Relaxed structures from a DFT study of the reaction Si-O + HCl → Si-Cl + H-O of one molecule with one Si-O bond in amorphous SiO2

They can include metastable forms, forms that only their symmetry keeps from distorting, and reference structures, such as a clean host or a free molecule. Many lattices were held, and may come from another functional. Learned potentials proposed many of the starting structures, and made any amorphous part.

A cell of the film after the reaction (1 Cl, 1 H, 72 O and 36 Si atoms), relaxed in r2SCAN+rVV10:
110
Lattice="11.3752 -0.1831 0.0838 -0.1831 11.777 0.3769 0.0838 0.3769 11.9592" pbc="T T T"
O 2.512 0.309 0.255
Si 6.54 1.798 0.395
Si 2.958 10.589 0.487
Si 1.854 1.704 0.776
O 10.932 10.856 0.862
Si 3.861 5.637 1.109
O 7.818 2.253 1.248
O 4.813 6.918 1.332
O 5.289 1.718 1.413
O 4.627 4.283 1.545
O 0.464 1.667 1.595
O 7.189 8.166 1.734
O 2.846 2.417 1.834
Si 9.742 5.629 1.783
O 3.47 10.109 1.917
O 2.505 5.76 1.958
O 11.299 5.307 2.073
Si 4.368 2.816 2.173
O 8.828 4.402 2.299
O 9.363 9.566 2.333
Si 5.894 7.421 2.398
Si 10.78 10.31 2.387
Si 8.359 2.891 2.618
O 9.392 6.949 2.636
Si 8.499 8.282 2.681
O 0.604 9.498 2.711
Si 1.222 5.761 2.918
O 9.581 1.943 3.01
Si 11.027 1.28 3.051
O 6.399 6.065 3.114
O 5.14 8.539 3.291
Si 4.031 9.702 3.35
O 10.725 11.448 3.542
H 7.183 5.968 3.676
O 1.137 7.156 3.719
O 4.684 2.816 3.771
O 7.288 2.852 3.836
O 1.341 4.588 4.037
Si 1.232 8.737 4.003
O 4.746 11.009 3.983
O 0.353 2.166 4.244
O 8.006 8.436 4.205
O 2.763 9.203 4.232
Si 5.968 2.53 4.736
Si 0.313 3.664 4.87
O 10.223 4.231 4.894
O 5.891 0.994 5.264
O 8.1 5.934 5.337
O 0.396 9.084 5.329
O 7.095 10.615 5.298
Si 5.589 11.187 5.351
Cl 5.003 6.731 5.609
Si 7.963 9.294 5.564
Si 9.283 4.965 5.991
O 6.005 3.446 6.093
O 9.398 9.796 6.053
Si 6.92 6.689 6.254
O 0.696 3.503 6.427
O 4.881 10.208 6.427
O 7.369 8.198 6.631
Si 10.861 9.455 6.619
O 8.494 3.82 6.831
O 10.206 5.866 6.957
O 0.065 10.989 7.192
O 2.679 11.222 7.182
Si 6.943 4.048 7.279
O 2.843 8.607 7.439
O 6.803 5.673 7.499
Si 3.692 10.003 7.481
O 1.471 1.355 7.807
Si 0.501 2.639 7.763
O 10.751 8.327 7.771
O 10.349 1.881 8.048
O 1.149 6.607 7.993
Si 1.338 11.536 8.025
Si 10.923 6.753 8.101
Si 2.383 7.504 8.552
O 6.651 3.533 8.77
O 4.343 10.11 8.938
O 0.823 3.6 9.024
O 3.701 6.659 8.969
O 1.498 10.764 9.439
Si 9.896 1.273 9.48
O 10.198 6.505 9.525
O 8.332 0.872 9.567
O 1.784 8.214 9.895
Si 6.831 4.386 10.159
O 5.921 5.733 10.2
O 10.564 11.711 10.196
Si 4.622 6.701 10.313
Si 5.053 9.869 10.348
O 6.542 10.5 10.289
O 8.398 4.788 10.37
Si 1.204 9.582 10.505
Si 0.301 3.467 10.557
O 5.064 8.256 10.605
O 10.376 2.293 10.653
Si 9.757 5.585 10.779
O 10.992 9.325 10.976
Si 7.484 11.586 11.008
O 11.056 4.676 11.136
O 6.338 3.325 11.264
O 1.564 2.983 11.44
O 4.291 10.802 11.433
O 3.665 6.084 11.479
Si 10.291 10.717 11.451
O 6.876 0.71 11.716
O 8.691 10.715 11.672
O 1.94 9.923 11.896
O 9.511 6.359 12.184

A cell of the film with the gas or its products, at a minimum along the reaction's path (1 Cl, 1 H, 72 O and 36 Si atoms), relaxed in r2SCAN+rVV10:
110
Lattice="11.7281 0.0129 -0.0083 0.0129 11.4017 0.174 -0.0083 0.174 11.5722" pbc="T T T"
Si 3.424 1.862 0.209
Si 11.494 8.809 0.196
Si 2.38 10.345 0.237
O 2.484 0.558 0.257
O 3.665 5.311 0.377
Si 5.271 5.409 0.484
O 0.815 9.986 0.479
O 8.812 6.46 0.816
O 7.861 11.17 0.909
O 11.385 3.294 1.009
O 3.242 9.506 1.336
O 10.889 8.047 1.505
O 5.878 9.453 1.528
O 3.881 2.489 1.642
Si 9.392 7.513 1.902
Si 7.364 9.991 1.902
O 8.39 8.765 2.007
O 5.511 5.661 2.069
O 4.418 0.065 2.27
Si 4.5 9.88 2.282
Si 0.107 3.688 2.506
O 1.642 3.278 2.749
Si 4.553 1.555 2.788
O 11.667 5.284 2.865
O 6.138 1.804 3.022
O 8.752 1.4 3.304
O 9.509 6.707 3.305
O 7.218 10.695 3.356
O 10.878 2.842 3.472
Si 4.954 5.589 3.601
Si 7.284 0.824 3.656
H 0.042 0.817 3.807
O 3.854 4.421 3.765
O 4.477 9.345 3.792
Si 2.744 3.264 3.944
Si 10.836 6.08 4.009
O 3.615 1.886 4.067
O 8.373 3.802 4.148
Cl 0.668 11.092 4.074
Si 9.456 2.591 4.155
O 4.206 6.883 4.203
O 6.293 5.426 4.487
O 11.535 7.338 4.774
Si 4.14 8.301 4.963
Si 7.346 4.48 5.22
O 10.531 5.007 5.202
O 7.076 0.821 5.25
O 1.852 3.382 5.285
O 2.662 8.659 5.53
O 9.776 2.138 5.666
O 6.475 3.321 5.936
O 9.628 8.857 5.95
Si 10.952 7.942 6.176
O 5.142 8.378 6.24
O 8.21 5.291 6.331
Si 6.706 1.816 6.462
Si 9.804 5.304 6.641
Si 2.1 3.715 6.833
O 2.287 5.327 6.906
O 0.431 8.701 6.925
O 9.386 11.173 6.877
Si 9.409 1.326 7.017
Si 2.038 8.844 7.013
O 5.362 1.263 7.112
O 10.366 6.737 7.101
O 7.226 9.604 7.119
Si 8.843 9.688 7.1
O 3.431 3.012 7.362
O 7.941 1.81 7.513
Si 5.839 8.9 7.608
O 2.411 10.248 7.722
O 0.882 3.248 7.772
O 10.151 4.225 7.776
O 2.73 7.693 7.958
O 10.534 1.661 8.117
Si 4.408 2.034 8.157
Si 2.263 6.186 8.267
Si 11.151 3.126 8.416
O 4.899 9.934 8.453
O 6.172 7.665 8.628
O 9.338 9.166 8.558
O 0.739 6.259 8.805
O 3.585 0.83 8.86
Si 3.483 10.616 8.892
O 5.352 2.963 9.11
O 3.11 5.404 9.41
O 11.228 3.291 10.013
O 7.921 6.137 9.957
Si 8.905 9.649 10.035
O 8.511 11.229 10.012
Si 6.852 7.365 10.071
Si 0.293 6.44 10.34
O 2.929 10.112 10.334
O 10.46 6.198 10.418
O 7.648 8.729 10.533
Si 5.912 2.772 10.626
O 7.347 2.061 10.681
O 2.712 3.226 10.927
Si 2.652 4.847 10.879
O 0.592 7.935 10.855
Si 9.056 5.764 11.048
O 10.17 9.522 11.011
Si 8.354 0.869 11.083
O 4.881 1.655 11.204
O 1.17 5.393 11.215
O 5.795 6.862 11.198
Si 10.367 3.117 11.375
O 5.901 4.192 11.442
O 9.137 4.188 11.386
O 9.745 1.62 11.472

A cell of the film after the reaction (1 Cl, 1 H, 72 O and 36 Si atoms), relaxed in r2SCAN+rVV10:
110
Lattice="11.7281 0.0129 -0.0083 0.0129 11.4017 0.174 -0.0083 0.174 11.5722" pbc="T T T"
Si 11.461 8.763 0.176
O 2.478 0.48 0.275
Si 3.381 1.801 0.327
Si 2.371 10.27 0.278
O 3.609 5.286 0.43
Si 5.224 5.391 0.534
O 0.804 9.909 0.502
O 8.78 6.373 0.842
O 7.821 11.181 0.914
O 11.337 3.27 0.976
O 3.224 9.461 1.402
O 10.846 7.988 1.473
O 5.856 9.448 1.535
O 3.779 2.367 1.815
Si 9.338 7.49 1.875
O 8.363 8.753 1.892
Si 7.344 9.98 1.887
O 5.442 5.637 2.117
Si 4.492 9.809 2.342
Si 11.68 3.82 2.433
H 2.062 4.635 2.478
O 4.449 11.381 2.609
O 1.63 3.774 2.652
O 6.286 1.72 2.832
O 11.468 5.403 2.751
Si 4.684 1.481 2.873
O 8.857 1.326 3.335
O 9.384 6.791 3.339
Cl 1.505 1.173 3.402
O 7.29 10.631 3.373
O 10.83 2.997 3.478
Si 7.366 0.779 3.622
Si 4.843 5.444 3.637
O 3.727 4.291 3.668
O 4.499 9.151 3.799
Si 2.736 2.922 3.92
Si 10.713 6.134 3.998
Si 9.481 2.55 4.198
O 4.044 1.933 4.28
O 8.299 3.669 4.251
O 4.09 6.717 4.3
O 6.202 5.294 4.504
O 11.481 7.336 4.777
Si 4.103 8.166 5.001
O 7.034 0.845 5.198
O 10.438 5.03 5.163
O 1.889 3.305 5.258
Si 7.269 4.404 5.281
O 2.644 8.6 5.573
O 9.873 2.075 5.681
O 9.592 8.81 5.968
O 6.394 3.29 6.054
Si 10.916 7.903 6.204
O 8.149 5.264 6.35
O 5.116 8.259 6.27
Si 6.679 1.765 6.474
Si 9.748 5.273 6.632
Si 2.112 3.619 6.803
O 2.312 5.23 6.925
O 9.35 11.123 6.872
Si 9.422 1.275 7.013
O 0.403 8.642 6.956
O 10.333 6.69 7.118
Si 2.014 8.767 7.054
O 7.182 9.548 7.119
Si 8.798 9.643 7.108
O 5.394 1.161 7.197
O 3.41 2.882 7.371
O 7.955 1.776 7.476
Si 5.808 8.821 7.62
O 0.866 3.184 7.732
O 10.131 4.164 7.727
O 2.377 10.164 7.782
O 2.689 7.6 7.992
O 10.519 1.603 8.144
Si 4.393 1.939 8.195
Si 2.242 6.081 8.285
Si 11.141 3.08 8.384
O 4.869 9.847 8.469
O 9.293 9.127 8.567
O 6.149 7.602 8.652
O 0.711 6.141 8.814
O 3.582 0.738 8.918
Si 3.464 10.527 8.938
O 5.267 2.901 9.181
O 3.076 5.308 9.451
O 11.213 3.282 9.983
O 7.872 6.085 9.98
Si 8.865 9.614 10.043
O 8.442 11.186 10.01
Si 6.815 7.321 10.101
Si 0.254 6.384 10.336
O 10.419 6.148 10.426
O 2.93 10.014 10.385
O 7.624 8.679 10.553
O 7.302 2.043 10.681
Si 5.861 2.747 10.685
O 0.543 7.895 10.81
Si 2.611 4.795 10.927
O 10.149 9.517 11
Si 8.309 0.846 11.066
O 2.662 3.18 11.069
Si 9.016 5.709 11.055
O 5.753 6.834 11.235
O 4.86 1.653 11.348
Si 10.332 3.074 11.325
O 1.133 5.369 11.258
O 9.723 1.577 11.414
O 9.093 4.129 11.363
O 5.849 4.174 11.486

A cell of the film with the gas or its products, at a minimum along the reaction's path (1 Cl, 1 H, 72 O and 36 Si atoms), relaxed in r2SCAN+rVV10:
110
Lattice="11.5768 0.2785 -0.1733 0.2785 11.6497 -0.3982 -0.1733 -0.3982 12.0152" pbc="T T T"
O 3.855 11.699 -0.431
O 2.878 7.279 -0.067
O 5.179 8.755 -0.07
Si 1.264 7.021 0.026
Si 5.304 3.099 0.1
O 0.336 8.364 0.131
Si 11.231 0.398 0.232
Si 0.301 3.103 0.619
O 11.536 1.852 0.841
O 4.246 4.136 0.779
Si 3.859 8.3 0.753
O 2.936 9.646 0.825
O 10.94 10.947 0.863
O 9.413 8.694 0.985
Si 10.918 9.347 1.042
O 10.842 4.383 1.144
O 5.719 1.987 1.235
O 1.788 3.382 1.157
H 6.982 5.693 1.51
O 1.064 6.32 1.451
Si 3.133 3.801 1.919
O 7.156 7.55 2.001
Cl 7.015 4.571 2.142
O 9.516 6.337 2.139
O 4.449 7.67 2.135
Si 8.764 7.757 2.161
Si 10.49 5.117 2.526
O 11.356 9.154 2.597
Si 5.1 1.772 2.742
O 3.688 2.569 2.807
O 2.833 5.056 2.9
Si 1.539 6.03 2.958
Si 5.854 7.899 2.951
O 4.796 0.236 3.169
O 5.997 9.473 3.222
O 9.795 4.03 3.45
O 0.215 5.314 3.559
O 9.04 8.444 3.61
O 6.144 2.431 3.785
O 1.879 7.369 3.788
Si 10.421 9.236 3.93
Si 5.463 10.808 3.926
O 5.908 7.02 4.311
O 10.004 10.734 4.314
O 9.494 1.704 4.51
Si 9.49 3.299 4.817
O 6.66 11.462 4.767
O 4.307 10.361 4.96
Si 6.453 3.259 5.136
O 11.303 8.504 5.062
O 7.988 3.741 5.223
Si 1.313 7.895 5.219
O 5.502 4.555 5.275
Si 9.621 0.456 5.524
Si 5.645 6.131 5.649
O 2.081 9.239 5.65
O 10.566 3.686 5.985
O 1.577 6.675 6.235
Si 3.274 10.178 6.183
O 4.255 6.66 6.291
O 10.956 0.664 6.405
O 6.246 2.208 6.356
Si 6.747 0.675 6.466
O 8.358 0.504 6.562
O 6.846 6.252 6.743
O 2.469 0.01 6.936
Si 2.885 6.328 7.103
O 2.842 4.774 7.463
Si 10.282 3.918 7.58
O 9.039 4.914 7.562
O 3.856 9.513 7.556
O 5.971 0.101 7.759
Si 10.925 1.122 7.955
O 3.253 2.312 8.005
Si 7.85 5.889 7.967
Si 2.388 0.97 8.223
O 9.976 2.43 8.184
O 10.659 11.475 8.345
O 2.782 7.256 8.428
O 7.18 9.516 8.381
O 0.839 1.297 8.541
O 11.457 4.562 8.499
O 8.537 7.266 8.481
Si 3.276 3.788 8.657
Si 6.779 11.048 8.704
Si 3.618 8.569 8.863
O 4.711 4.239 9.217
O 7.129 5.097 9.178
O 5.063 8.029 9.344
Si 8.144 8.585 9.305
O 2.977 0.206 9.503
Si 9.584 11.146 9.498
O 7.851 0.14 9.601
O 9.418 9.525 9.692
O 2.21 3.885 9.862
O 5.66 11.125 9.857
Si 0.651 4.218 10.1
O 2.844 9.263 10.109
Si 5.926 4.703 10.166
O 7.319 8.12 10.632
Si 4.066 0.318 10.674
Si 5.779 7.636 10.737
O 4.383 1.861 10.944
O 0.573 5.665 10.851
O 0.052 3.035 11.045
O 5.624 6.049 11.018
O 9.866 0.223 11.201
O 6.242 3.542 11.264
O 1.101 10.767 11.352
Si 2.571 10.128 11.47

A cell of the film with the gas or its products, at a minimum along the reaction's path (1 Cl, 1 H, 72 O and 36 Si atoms), relaxed in r2SCAN+rVV10:
110
Lattice="11.5768 0.2785 -0.1733 0.2785 11.6497 -0.3982 -0.1733 -0.3982 12.0152" pbc="T T T"
O 5.064 8.746 -0.156
Si 5.266 3.157 0.104
Si 1.141 7.101 0.093
O 2.768 7.302 0.07
Si 11.273 0.37 0.298
O 0.28 8.46 0.374
O 11.542 1.919 0.491
Si 0.314 3.186 0.511
H 9.01 6.105 0.675
O 9.355 7.003 0.72
O 2.861 9.716 0.744
Si 3.782 8.373 0.758
O 4.25 4.198 0.852
O 1.79 3.355 1.12
O 9.401 9.434 1.147
O 5.745 2.08 1.241
O 10.761 4.291 1.151
Si 11.026 9.628 1.303
O 11.504 11.169 1.26
O 0.902 6.171 1.378
Si 8.678 8.077 1.735
O 7.065 7.865 1.78
Si 3.096 3.804 1.94
O 4.415 7.881 2.174
Si 5.126 1.801 2.74
Si 10.437 4.58 2.693
O 3.712 2.6 2.829
Cl 8.485 5.178 2.776
O 11.335 9.255 2.846
O 2.643 4.998 2.933
Si 1.324 5.948 2.91
Si 5.882 8.046 2.894
O 4.806 0.262 3.15
O 9.094 8.079 3.338
O 11.544 5.556 3.363
O 6.045 9.562 3.399
O 10.443 3.207 3.511
O 1.689 7.299 3.7
O 6.22 2.392 3.765
Si 10.271 8.947 4.033
Si 5.326 10.868 3.98
O 6.032 7.023 4.15
O 9.677 10.273 4.741
O 9.543 1.226 4.77
O 4.025 10.373 4.803
Si 9.723 2.824 4.894
O 6.325 11.566 5.014
Si 6.654 3.215 5.077
O 8.249 3.471 5.069
O 5.792 4.577 5.105
O 11.16 8.147 5.12
Si 1.2 7.783 5.175
Si 5.776 6.151 5.499
O 1.849 9.206 5.585
Si 9.468 0.05 5.865
O 10.67 3.404 6.09
O 1.671 6.591 6.14
O 4.351 6.639 6.107
Si 3.053 10.169 6.077
O 6.366 2.316 6.404
Si 6.611 0.737 6.655
O 6.902 6.287 6.664
O 8.167 0.309 6.802
O 10.753 0.27 6.818
O 2.284 0.002 6.9
Si 3.012 6.299 6.966
O 3.031 4.744 7.31
O 9.036 4.882 7.444
O 3.716 9.507 7.417
Si 10.271 3.872 7.604
Si 7.861 5.868 7.905
O 5.873 0.321 8.027
O 3.128 2.317 7.965
Si 2.302 0.959 8.196
Si 10.837 1.092 8.217
O 9.918 2.441 8.316
O 2.871 7.195 8.312
O 11.417 4.651 8.449
O 8.486 7.261 8.445
O 7.139 9.6 8.388
O 0.78 1.303 8.605
Si 3.283 3.798 8.579
Si 3.572 8.586 8.754
Si 6.729 11.099 8.859
O 7.135 5.056 9.111
O 4.747 4.087 9.171
O 5.043 8.153 9.249
O 10.386 0.029 9.319
Si 8.077 8.58 9.263
O 3.011 0.209 9.421
O 2.209 4.118 9.744
O 9.382 9.454 9.655
Si 9.485 11.071 9.818
O 7.79 0.12 9.873
Si 0.655 4.452 10.025
O 2.776 9.251 10.007
O 5.594 11.109 10.004
Si 5.911 4.694 10.099
Si 5.688 7.668 10.649
O 7.241 8.124 10.591
Si 3.998 0.356 10.677
O 0.53 5.906 10.761
O 5.501 6.074 10.829
O 4.322 1.902 10.975
O 0.073 3.299 11.004
O 0.971 10.693 11.175
O 6.215 3.624 11.308
O 9.894 11.426 11.32
Si 2.466 10.13 11.357
O 3.217 -0.279 11.926

A cell of the film after the reaction (1 Cl, 1 H, 72 O and 36 Si atoms), relaxed in r2SCAN+rVV10:
110
Lattice="11.5768 0.2785 -0.1733 0.2785 11.6497 -0.3982 -0.1733 -0.3982 12.0152" pbc="T T T"
O 5.077 8.747 -0.162
Si 5.218 3.151 0.097
Si 1.154 7.1 0.109
O 2.782 7.3 0.097
Si 11.255 0.34 0.282
O 11.458 1.908 0.369
Si 0.285 3.169 0.505
O 0.307 8.452 0.454
H 9.02 6.114 0.691
O 2.879 9.72 0.742
O 4.17 4.162 0.843
O 9.385 7.003 0.754
Si 3.801 8.379 0.763
O 10.718 4.258 1.145
O 5.712 2.078 1.23
O 1.731 3.253 1.202
O 9.428 9.44 1.181
O 0.913 6.102 1.344
O 11.535 11.192 1.28
Si 11.049 9.652 1.355
O 7.087 7.882 1.784
Si 8.701 8.084 1.758
Si 3.052 3.759 1.968
O 4.439 7.898 2.18
Si 5.127 1.791 2.741
Si 10.399 4.562 2.684
Cl 8.446 5.156 2.773
O 3.717 2.589 2.866
Si 1.291 5.921 2.896
Si 5.906 8.056 2.899
O 11.328 9.326 2.915
O 2.601 4.96 2.957
O 4.817 0.25 3.149
O 11.496 5.558 3.34
O 9.105 8.076 3.362
O 6.07 9.566 3.422
O 10.426 3.196 3.516
O 6.245 2.371 3.748
O 1.643 7.291 3.661
Si 5.329 10.867 3.989
O 6.057 7.026 4.146
Si 10.258 8.958 4.079
O 9.585 1.208 4.802
O 9.638 10.258 4.813
O 4.017 10.37 4.792
Si 9.732 2.81 4.911
O 6.304 11.569 5.041
Si 6.653 3.207 5.062
O 8.251 3.441 5.088
O 5.795 4.572 5.055
O 11.156 8.14 5.144
Si 1.192 7.774 5.152
Si 5.778 6.137 5.479
O 1.849 9.194 5.559
Si 9.456 0.048 5.91
O 10.681 3.404 6.098
O 1.681 6.575 6.099
O 4.353 6.632 6.078
Si 3.042 10.165 6.063
O 6.325 2.333 6.396
Si 6.586 0.761 6.67
O 6.886 6.243 6.662
O 8.146 0.354 6.818
O 2.267 -0.002 6.886
O 10.726 0.242 6.886
Si 3.016 6.29 6.937
O 3.038 4.735 7.283
O 9.042 4.88 7.443
O 3.702 9.504 7.404
Si 10.284 3.882 7.611
Si 7.853 5.848 7.901
O 3.123 2.315 7.962
O 5.863 0.354 8.052
Si 2.297 0.955 8.184
Si 10.834 1.105 8.259
O 9.926 2.46 8.336
O 2.869 7.187 8.283
O 8.463 7.258 8.412
O 7.12 9.613 8.362
O 11.424 4.672 8.454
O 0.783 1.308 8.612
Si 3.286 3.801 8.562
Si 3.563 8.577 8.738
Si 6.719 11.104 8.864
O 4.753 4.09 9.149
O 7.145 5.04 9.122
O 5.036 8.15 9.235
Si 8.064 8.583 9.22
O 10.387 0.085 9.401
O 3.012 0.189 9.396
O 9.386 9.445 9.576
O 2.222 4.149 9.728
Si 9.476 11.05 9.829
O 7.782 0.106 9.893
Si 0.672 4.491 10.024
O 2.772 9.234 10.001
O 5.584 11.1 10.009
Si 5.904 4.692 10.096
Si 5.69 7.674 10.634
O 7.242 8.136 10.56
Si 3.984 0.348 10.661
O 0.55 5.954 10.745
O 5.502 6.08 10.815
O 4.3 1.896 10.951
O 0.111 3.351 11.025
O 0.958 10.655 11.172
O 6.17 3.63 11.319
Si 2.461 10.116 11.35
O 9.869 11.301 11.356
O 3.192 -0.276 11.909
